Relaxed surfaces of Y3Sc2Ga3O12 (Ia-3d)

Miller indices refer to the conventional cell with roughly a = 12.5 Å. A slab's termination, or an adsorbate's site, needn't be the most stable one. Unless it was free, the lattice is the bulk crystal's, which may come from another functional.

A (110) slab (24 Ga, 96 O, 16 Sc and 24 Y atoms), relaxed in r2SCAN with the first 92 atoms held:
160
Lattice="10.8101 0 0 -3.6034 10.1918 0 0 0 33.7189" pbc="T T F"
O 6.718 3.79 12.063
O 5.894 6.402 12.063
Ga 4.504 0.637 12.574
O 3.542 2.214 12.561
Y 4.504 4.459 12.574
Y 8.108 5.733 12.574
O -1.74 7.978 12.561
Ga -2.703 9.555 12.574
O 8.947 1.749 12.829
O 3.665 8.443 12.829
O 6.311 0.817 12.911
O 6.3 9.375 12.911
O 2.291 4.566 13.408
O -0.489 5.625 13.408
Sc 1.802 2.548 13.677
Sc 7.207 2.548 13.677
Sc 0 7.644 13.677
Sc 5.405 7.644 13.677
O 1.313 0.53 13.945
O 0.489 9.662 13.945
O 8.102 4.279 14.443
O 4.51 5.913 14.443
O 5.467 3.347 14.525
O 7.145 6.845 14.525
Y 9.909 0.637 14.78
O 0.062 2.882 14.793
Ga -0.901 4.459 14.78
Ga 2.703 5.733 14.78
O 1.74 7.31 14.793
Y 2.703 9.555 14.78
O 7.696 1.306 15.291
O 4.916 8.886 15.291
O 2.697 2.346 15.559
O -0.895 7.846 15.559
Y 2.703 0 15.884
Ga 4.504 2.548 15.884
Y 6.306 5.096 15.884
Ga -2.703 7.644 15.884
O 4.916 0.777 16.208
O -3.115 9.415 16.208
O -0.468 5.049 16.476
O 2.27 5.143 16.476
O 9.915 1.529 16.974
Ga 8.108 1.911 16.987
Y 0.901 3.185 16.987
Y 0.901 7.007 16.987
Ga 4.504 8.281 16.987
O 2.697 8.663 16.974
O 4.937 3.722 17.243
O 7.675 6.47 17.243
O 7.675 3.675 17.324
O 4.937 6.517 17.324
O 1.74 1.134 17.822
O 0.062 9.058 17.822
Sc 0 0 18.09
Sc 5.405 0 18.09
Sc -1.802 5.096 18.09
Sc 3.603 5.096 18.09
O 7.145 1.134 18.359
O 5.467 9.058 18.359
O -0.468 3.722 18.938
O 2.27 3.675 18.856
O -0.468 6.517 18.856
O 2.27 6.47 18.938
O 4.51 1.529 19.206
Ga 2.703 1.911 19.193
Y 6.306 3.185 19.193
Y 6.306 7.007 19.193
Ga -0.901 8.281 19.193
O -2.708 8.663 19.206
O 4.937 5.049 19.704
O 7.675 5.143 19.704
O 10.321 0.777 19.972
O 2.291 9.415 19.972
Y 8.108 0 20.297
Ga -0.901 2.548 20.297
Y 0.901 5.096 20.297
Ga 2.703 7.644 20.297
O 8.102 2.346 20.621
O 4.51 7.846 20.621
O 2.291 1.306 20.89
O -0.489 8.886 20.89
Y 4.504 0.637 21.4
O 5.467 2.882 21.387
Ga 4.504 4.459 21.4
Ga 8.108 5.733 21.4
O 7.145 7.31 21.387
Y -2.703 9.555 21.4
O 0.062 3.347 21.656
O 2.697 4.279 21.737
O -0.895 5.913 21.737
O 1.74 6.845 21.656
O 6.751 0.024 7.773
O 5.861 10.168 7.773
O -1.002 3.475 8.126
O 2.804 6.717 8.126
Ga 0.816 3.348 8.17
Ga 0.985 6.844 8.17
Y 8.151 1.735 8.289
Y 4.46 8.457 8.289
O 1.308 1.592 8.622
O 0.494 8.6 8.622
O 7.336 3.793 9.008
O 5.276 6.399 9.008
Sc 10.748 0.165 9.239
Sc 1.863 10.027 9.239
Sc 8.972 4.938 9.3
Sc 3.64 5.254 9.3
O 1.897 4.063 9.546
O -0.095 6.129 9.546
O 6.707 1.364 10.087
O 5.905 8.828 10.087
O 9.457 1.395 10.151
O 4.481 3.528 10.23
O 8.131 6.664 10.23
O 3.154 8.796 10.151
Y 2.577 1.965 10.441
Ga 6.295 3.148 10.364
Ga 6.317 7.044 10.364
Y -0.776 8.227 10.441
O 4.063 0.148 10.802
O -2.261 10.044 10.802
O -1.334 4.316 11.151
O 3.136 5.876 11.151
Y 8.108 0 11.544
Ga 9.888 2.562 11.513
Y 0.901 5.096 11.485
Ga 2.723 7.63 11.513
O 0.891 2.747 11.773
O 0.911 7.445 11.773
O 6.74 0.458 22.278
O 5.872 9.734 22.278
Sc 7.188 2.538 22.642
Sc 1.811 2.619 22.572
Sc -0.009 7.572 22.572
Sc 5.424 7.654 22.642
O 7.666 4.526 22.691
O 4.945 5.666 22.691
O 0.915 0.819 23.334
O 3.565 1.797 23.256
O -1.763 8.395 23.256
O 0.887 9.372 23.334
Ga 9.935 0.918 23.373
Ga 2.677 9.274 23.373
O 8.994 2.329 23.744
Y -0.809 4.562 23.718
Y 2.61 5.63 23.718
O 3.617 7.863 23.744
O 1.27 3.826 24.054
O 0.532 6.365 24.054
O 6.169 2.85 24.313
O 6.443 7.342 24.313
Y 6.306 5.096 24.454
Y 2.703 0 24.661
Ga 4.379 2.677 24.765
Ga -2.578 7.515 24.765
O 4.112 4.497 24.975
O 8.5 5.694 24.975
O 3.832 1.355 25.86
O -2.03 8.837 25.86

A (321) slab (48 Ga, 192 O, 32 Sc and 48 Y atoms), relaxed in r2SCAN with the first 185 atoms held:
320
Lattice="10.8101 0 0 -3.6034 26.965 0 0 0 31.0807" pbc="T T F"
O 8.947 5.709 11.938
O 7.145 11.079 11.872
O 4.916 13.258 11.928
O 1.74 11.606 11.973
Ga 6.306 1.204 12.06
Ga 4.504 4.574 12.06
O 4.51 10.172 12.1
Y -0.901 14.686 12.06
O 1.313 15.526 12.113
Y 8.108 18.057 12.06
O 1.334 18.648 12.126
O 4.071 18.63 12.219
O 6.311 4.855 12.32
O 3.115 26.389 12.334
O 4.499 1.119 12.433
O 4.499 23.959 12.364
Ga 0.901 3.371 12.477
Sc 1.802 6.741 12.477
Sc 7.207 6.741 12.477
Ga 2.703 10.112 12.477
O -0.895 12.363 12.522
Ga 4.504 16.853 12.477
Sc 0 20.224 12.477
Sc 5.405 20.224 12.477
Ga 6.306 23.594 12.477
O 8.102 8.628 12.635
O 7.696 14.059 12.621
O 6.311 16.488 12.59
O 6.739 21.817 12.736
O -1.334 21.8 12.829
O -1.313 24.921 12.842
O 9.904 3.311 12.855
Ga -0.901 8.908 12.894
Ga 8.108 12.279 12.894
Y 2.703 22.391 12.894
Y 0.901 25.761 12.894
O 9.497 0.225 13.027
O 1.863 1.877 12.982
O 5.467 7.774 13.017
O 7.268 2.404 13.083
O 1.313 4.922 13.392
O 0.062 7.422 13.423
O -1.863 16.392 13.521
O 2.697 13.598 13.591
O 4.092 3.921 13.738
Y 6.306 9.871 13.728
Ga 4.504 13.242 13.728
O -1.334 19.132 13.667
O 6.739 19.203 13.728
Ga -0.901 23.354 13.728
Y -2.703 26.724 13.728
O 6.718 24.721 13.882
O 3.542 16.568 14.028
O 1.334 20.708 14.018
O 4.071 20.796 13.987
O 0.906 23.651 13.969
Sc 3.603 1.926 14.145
Sc 9.008 1.926 14.145
Y 9.909 5.297 14.145
Y 0.901 12.038 14.145
Sc 1.802 15.409 14.145
Sc 7.207 15.409 14.145
Y 2.703 18.779 14.145
Y 4.504 25.52 14.145
O 2.697 7.167 14.322
O -0.468 10.021 14.304
O 2.27 10.11 14.273
O 0.062 14.249 14.263
O 7.696 6.096 14.409
Y 6.306 4.093 14.563
Ga 4.504 7.464 14.563
O 7.675 11.614 14.563
O 4.937 11.685 14.624
Ga -0.901 17.575 14.563
Y -2.703 20.946 14.563
O -0.489 26.896 14.553
O 0.906 17.219 14.7
O 5.467 14.425 14.77
O 3.542 23.395 14.868
O 2.291 25.895 14.899
O -0.062 1.448 15.208
O 5.343 1.975 15.309
O 8.52 3.628 15.264
O -1.863 23.043 15.274
O 8.113 0.541 15.436
Y 2.703 5.056 15.397
O 4.916 5.896 15.449
Y 0.901 8.427 15.397
Ga 6.306 18.538 15.397
Ga 4.504 21.909 15.397
O 4.937 9.018 15.462
O 7.675 9 15.555
O 8.102 14.329 15.701
O 6.718 16.759 15.67
O 6.311 22.189 15.656
Ga 6.306 0.482 15.814
Ga 8.108 7.223 15.814
Sc 3.603 10.593 15.814
Sc 9.008 10.593 15.814
Ga -0.901 13.964 15.814
O 4.499 18.454 15.769
Ga 0.901 20.705 15.814
Sc 1.802 24.076 15.814
Sc 7.207 24.076 15.814
O 2.708 2.733 15.858
O -0.895 6.858 15.927
O 0.489 4.428 15.957
O -2.708 25.962 15.971
O -0.468 12.187 16.072
Ga 0.901 2.648 16.231
O 2.27 12.169 16.165
Y 6.306 12.76 16.231
O 2.291 15.291 16.178
Y 4.504 16.131 16.231
O -0.906 20.646 16.191
Ga -0.901 26.243 16.231
O 1.863 19.211 16.318
O -1.313 17.559 16.363
O 7.268 19.739 16.419
O 5.467 25.109 16.353
O 1.313 22.257 16.728
O 0.062 24.757 16.759
O 6.3 3.968 16.928
O 1.74 6.762 16.857
O 2.27 9.501 17.003
Y 9.909 0.241 17.065
Ga 8.108 3.611 17.065
O -0.468 9.572 17.064
Ga 2.703 13.723 17.065
Y 0.901 17.094 17.065
O 4.092 21.256 17.075
O -0.489 15.091 17.218
O 7.675 11.166 17.323
O 4.51 14.02 17.305
O 7.145 6.937 17.364
O 4.937 11.077 17.354
Y 4.504 2.408 17.482
Sc 0 5.778 17.482
Sc 5.405 5.778 17.482
Y 6.306 9.149 17.482
Y 8.108 15.89 17.482
Sc -1.802 19.261 17.482
Sc 3.603 19.261 17.482
Y -0.901 22.631 17.482
O 3.135 0.39 17.64
O 5.873 0.479 17.609
O 3.665 4.619 17.599
O -3.115 23.431 17.745
O 2.697 24.501 17.658
O 0.468 1.984 17.899
Ga 2.703 7.945 17.899
Y 0.901 11.316 17.899
O 3.115 17.266 17.889
Y 6.306 21.428 17.899
Ga 4.504 24.798 17.899
O 8.54 2.055 17.96
O 4.51 7.588 18.036
O 9.07 4.795 18.106
O 7.145 13.764 18.204
O 5.894 16.265 18.235
O -0.062 18.783 18.544
O 1.74 13.413 18.61
O 5.343 19.31 18.646
O -2.291 20.962 18.6
Ga -0.901 8.908 18.733
Ga 8.108 12.279 18.733
Y 2.703 22.391 18.733
Y 0.901 25.761 18.733
O 8.113 17.876 18.772
O 4.916 23.231 18.785
O 4.937 26.352 18.798
O -3.135 26.334 18.891
O 0.895 4.699 19.037
O -0.489 7.128 19.006
O -0.895 12.559 18.992
Sc 1.802 0.963 19.15
Sc 7.207 0.963 19.15
Ga 2.703 4.334 19.15
O 8.102 8.823 19.105
Ga 4.504 11.075 19.15
Sc 0 14.446 19.15
Sc 5.405 14.446 19.15
Ga 6.306 17.816 19.15
Ga -2.703 24.557 19.15
O 2.708 20.068 19.194
O 9.847 1.1 7.923
Ga 0.576 0.168 8.29
O -2.738 25.444 8.613
O 4.429 1.384 8.673
O 4.504 5.052 8.678
O 1.534 1.585 8.827
O 3.569 20.443 8.775
Y 7.976 0.658 9.019
Y 6.332 23.993 9.01
O 3.072 8.888 9.128
O 0.957 10.646 9.104
Ga 2.746 10.693 9.09
O 2.79 26.098 9.085
O 6.45 21.949 9.237
Sc -0.179 2.708 9.274
Sc 5.279 3.049 9.254
O 6.984 4.207 9.33
Ga 6.071 5.742 9.327
Ga 1.162 26.705 9.295
O 4.258 23.568 9.365
Ga 8.157 12.983 9.521
O 9.751 4.417 9.553
O 9.501 7.71 9.57
O 9.016 11.426 9.582
O 6.355 12.952 9.561
Ga 4.588 21.628 9.574
O 3.633 12.063 9.69
O 1.81 17.541 9.699
Y 2.562 4.998 9.793
Y 0.783 8.631 9.865
O 5.989 9.762 9.861
O -0.992 23.292 10.047
O 5.318 26.052 10.109
O 8.443 14.588 10.152
Ga 9.862 6.106 10.309
O 6.635 1.879 10.356
O 6.43 7.058 10.419
Y 8.095 9.587 10.376
Y 2.735 19.259 10.383
O 9.363 1.783 10.496
O 0.958 6.322 10.496
O 0.558 13.578 10.488
O -0.098 26.282 10.49
Ga 0.59 22.833 10.639
O 1.285 3.357 10.658
O 3.979 3.37 10.729
Y 4.574 8.416 10.747
Sc 5.392 11.606 10.67
Sc 0.057 11.766 10.714
Sc 3.575 24.808 10.722
Sc -1.807 24.982 10.73
Y 2.667 1.424 10.839
Y -2.793 21.242 10.828
Y 6.24 14.774 10.992
O -1.337 19.787 11.035
O 7.234 24.095 10.975
O 4.183 15.657 11.091
Ga 0.752 17.133 11.093
O 6.723 19.576 11.09
Y 2.614 13.963 11.216
O -1.028 16.808 11.153
Ga 9.896 0.129 11.275
Y 8.161 3.651 11.273
O -0.476 9.651 11.296
O 1.337 21.378 11.255
O 1.721 24.146 11.315
O -2.692 26.913 11.271
O 3.531 5.995 11.414
O 4.116 21.411 11.367
O 2.252 8.518 11.657
O 0.541 21.738 19.322
O -0.887 24.161 19.275
O 5.835 2.523 19.42
O 3.145 2.587 19.361
O 1.025 16.329 19.421
O 5.912 5.616 19.523
Y 8.118 6.467 19.486
O 2.682 10.934 19.473
O -1.662 15.526 19.571
Y 9.954 2.977 19.697
Ga 2.867 16.675 19.689
Ga 0.921 19.86 19.717
O 2.431 7.912 19.761
O 5.436 9.555 19.799
O 0.028 10.046 19.812
O 4.82 12.628 20.021
O 3.671 15.014 20.078
O 3.241 0.002 20.243
Y -0.967 17.541 20.232
O 6.358 21.37 20.336
Ga 6.362 3.985 20.361
Y 4.592 7.308 20.358
O 7.875 11.539 20.41
O 1.66 24.158 20.379
Ga -2.67 20.82 20.475
O 2.349 26.859 20.463
O 8.603 1.445 20.551
O 3.095 5.393 20.644
Y 2.59 13.133 20.627
O 7.032 24.433 20.624
O 0.535 1.52 20.703
O 8.121 4.435 20.7
Y 0.862 6.269 20.697
O 3.793 17.852 20.699
Y 4.471 19.833 20.665
Sc -0.137 22.941 20.699
Sc 5.394 23.108 20.748
Y 6.232 26.554 20.689
Sc 1.731 9.718 20.835
Sc 7.306 9.709 20.762
O 3.744 22.01 20.831
Y 4.326 1.599 21.039
O 0.493 13.662 21.015
O 6.576 18.491 20.968
Ga 2.938 25.232 21.025
O 7.959 19.031 21.13
Y -0.661 11.89 21.162
O 0.231 19.126 21.181
O 6.727 7.656 21.286
O -1.621 21.993 21.357
O 9.444 6.734 21.518
O 4.598 25.029 21.523
O 0.026 4.391 21.662
O 5.407 3.64 21.867
O 1.373 11.271 21.86
O 0.899 8.144 22.034
Ga -0.862 8.385 22.143
O 8.89 9.766 22.158
O 2.856 2.795 22.317
Sc 3.779 4.529 22.342
Sc 9.076 4.939 22.366
Ga 0.91 2.304 22.562
O 4.649 6.44 22.602
Ga 6.434 6.572 22.739
O 7.689 5.717 23.588

A (111) slab (36 Ga, 144 O, 24 Sc and 36 Y atoms), relaxed in r2SCAN with the first 86 atoms held:
240
Lattice="17.6527 0 0 8.8264 15.2877 0 0 0 27.0165" pbc="T T F"
O 4.682 0.53 11.671
O 16.887 1.421 11.692
O 14.853 3.79 11.671
O 6.944 10.969 11.671
O 25.632 13.914 11.692
O 10.44 15.241 11.692
O 8.558 1.134 12.098
O 12.392 6.845 12.098
O 5.529 7.31 12.098
Sc 4.413 2.548 12.16
Sc 13.24 2.548 12.16
O 17.921 3.962 12.221
Sc 8.826 10.192 12.16
Sc 17.653 10.192 12.16
O 12.124 13.074 12.221
O 22.913 13.539 12.221
O 11.626 1.306 12.649
O 9.593 3.675 12.628
O 4.145 4.566 12.649
O 7.213 5.143 12.628
O 9.674 6.47 12.628
O 10.709 9.415 12.649
Y 6.62 0 13.061
Y 15.446 0 13.061
Y 1.103 1.911 13.061
Ga 9.93 1.911 13.061
O 6.295 2.346 13.055
O 12.473 4.279 13.055
Ga 5.516 5.733 13.061
Y 14.343 5.733 13.061
O 16.537 6.625 13.066
Ga 11.033 7.644 13.061
Ga 19.859 7.644 13.061
O 7.71 8.663 13.055
Y 5.516 9.555 13.061
Ga 14.343 9.555 13.061
O 21.3 11.009 13.066
O 15.122 12.942 13.066
Y 9.93 13.377 13.061
Ga 18.756 13.377 13.061
O 19.535 5.873 13.473
O 18.5 8.818 13.493
O 16.039 10.145 13.493
O 12.971 10.721 13.473
O 18.419 11.613 13.493
O 20.452 13.981 13.473
O 14.087 1.749 13.9
O 3.297 2.214 13.9
O 9.095 11.325 13.9
Sc 8.826 5.096 13.961
Sc 17.653 5.096 13.961
O 14.356 7.978 14.023
O 21.218 8.443 14.023
Sc 13.24 12.74 13.961
Sc 22.066 12.74 13.961
O 17.384 14.154 14.023
O 1.614 0.047 14.43
O 16.805 1.374 14.43
O 8.06 13.867 14.43
O 15.771 4.319 14.45
O 23.68 11.498 14.45
O 13.508 14.758 14.45
Ga 3.31 0.637 14.862
Y 12.136 0.637 14.862
O 9.942 1.529 14.868
Ga 6.62 2.548 14.862
Ga 15.446 2.548 14.862
O 18.769 3.567 14.857
Y 3.31 4.459 14.862
Ga 12.136 4.459 14.862
O 5.179 5.913 14.868
O 11.357 7.846 14.868
Ga 7.723 8.281 14.862
Y 16.549 8.281 14.862
Y 11.033 10.192 14.862
Y 19.859 10.192 14.862
Ga 7.723 12.103 14.862
Y 16.549 12.103 14.862
O 11.357 12.538 14.857
O 22.832 14.471 14.857
O 6.944 0.777 15.274
O 7.979 3.722 15.295
O 10.44 5.049 15.295
O 13.508 5.625 15.274
O 8.06 6.517 15.295
O 6.027 8.886 15.274
O 11.275 1.937 7.583
O 20.153 12.962 7.826
Y 19.841 15.17 7.833
O 15.633 5.362 7.859
O 22.473 10.847 7.924
O 14.466 14.437 7.853
Ga 15.684 7.155 8.035
O 17.489 7.325 8.038
Ga 20.98 9.86 8.009
O 18.779 3.732 8.106
O 11.564 12.421 8.125
Y 25.179 13.33 8.124
Y 16.79 2.258 8.162
O 19.237 10.273 8.221
O 15.396 11.917 8.223
Y 11.241 14.933 8.155
O 3.525 1.528 8.316
O 8.44 11.408 8.319
O 14.643 2.361 8.404
Ga 16.027 13.649 8.405
O 14.523 8.368 8.543
O 17.765 14.099 8.499
Sc 17.603 5.279 8.636
O 20.961 8.177 8.6
Sc 13.477 12.754 8.648
O 22.027 14.771 8.554
Sc 21.876 12.71 8.652
O 16.089 0.155 8.871
O 0.936 1.155 8.929
O 9.438 13.841 8.963
Ga 2.23 2.582 9.115
Ga 10.015 11.996 9.119
Ga 14.294 0.788 9.273
Ga 11.027 2.491 9.28
Y 5.47 0.84 9.445
Y 18.803 12.15 9.444
Y 14.209 4.388 9.481
Y 18.92 8.354 9.545
Y 6.666 10.069 9.501
O 23.855 12.605 9.527
O 7.547 1.418 9.593
O 16.618 3.724 9.635
O 12.592 5.827 9.552
O 6.329 7.988 9.563
Y 15.344 10.097 9.642
O 12.58 14.376 9.637
Ga 5.391 4.658 9.847
O 3.912 5.606 9.842
Ga 10.154 8.288 9.837
O 11.744 9.065 9.818
O 10.758 0.597 9.888
O 7.083 5.103 9.936
O 9.73 3.545 9.958
O 9.704 6.6 9.956
O 12.436 3.187 10.33
Sc 13.227 7.525 10.26
Sc 4.49 7.654 10.252
Sc 8.794 0.078 10.357
O 5.397 2.925 10.356
O 18.081 6.149 10.361
O 8.645 9.157 10.36
O 13.904 11.816 10.385
O 20.927 12.44 10.358
O 15.698 14.211 10.402
Sc 17.641 0 10.457
O 14.995 6.403 10.686
O 16.937 8.747 10.71
O 16.751 11.497 10.743
O 22.314 9.731 10.755
O 2.542 2.895 10.914
O 19.256 10.294 10.868
O 10.082 11.615 10.922
Y 7.84 3.209 11.044
O 13.964 0.792 11.094
Y 10.986 5.068 11.086
Y 7.712 6.942 11.119
O 18.701 13.726 11.243
Ga 16.636 6.99 11.278
O 20.219 7.508 11.256
O 14.034 9.302 11.258
Ga 20.952 10.825 11.317
Ga 15.386 12.618 11.297
Ga 16.526 3.213 11.403
Y 19.9 5.129 11.384
Y 12.126 10.756 11.394
Ga 24.253 12.717 11.358
Ga 12.161 14.66 11.41
Y 20.938 14.69 11.39
O 21.151 11.859 15.439
O 17.506 6.358 15.55
O 14.436 12.159 15.512
O 5.258 3.337 15.797
Sc 13.435 7.683 15.807
Sc 21.954 7.786 15.794
O 9.093 9.084 15.773
Sc 17.697 15.072 15.896
O 12.066 2.987 16.011
O 19.608 14.412 16.106
O 20.487 6.3 16.162
O 12.832 9.706 16.216
O 16.494 10.306 16.175
Sc 26.398 15.26 16.189
O 18.564 8.692 16.283
Y 9.827 3.08 16.423
O 15.225 7.393 16.543
O 16.428 13.729 16.546
O 3.901 0.859 16.566
O 15.082 2.992 16.588
Y 6.414 5.103 16.622
Y 9.988 7.137 16.551
O 21.386 9.473 16.562
Y 23.015 10.927 16.624
O 7.583 11.483 16.574
Y 14.357 14.579 16.64
Y 15.746 5.204 16.651
Ga 11.1 12.857 16.74
Ga 20.355 12.89 16.748
Ga 18.566 3.221 16.76
Ga 18.763 6.863 16.821
Ga 23.036 14.519 16.795
O 18.998 11.564 16.897
O 13.013 0.678 16.985
Ga 13.745 11.351 17
O 18.405 1.514 17.051
O 2.778 3.729 17.14
O 9.703 13.802 17.093
O 24.656 15.064 17.131
O 10.666 10.991 17.184
O 12.845 13.031 17.328
Sc 13.488 2.498 17.435
Sc 17.871 10.105 17.42
O 9.058 1.247 17.474
Sc 4.397 2.538 17.493
O 17.574 4.567 17.456
Sc 8.792 10.199 17.478
O 22.106 13.005 17.49
O 5.186 6.926 17.566
O 12.209 7.207 17.552
Ga 7.519 1.83 18.092
Ga 12.26 5.512 18.077
Ga 6.588 7.877 18.103
O 5.932 1.169 18.233
O 8.035 3.629 18.185
O 10.45 5.085 18.195
Y 3.312 5.601 18.215
O 7.817 6.486 18.178
Y 11.96 9.467 18.236
O 6.855 9.572 18.241
O 5.174 4.282 18.294
O 9.884 8.586 18.259
O 13.433 4.318 18.472
O 19.279 6.851 18.553
O 13.738 10.565 18.614
Sc 8.757 5.12 19.086
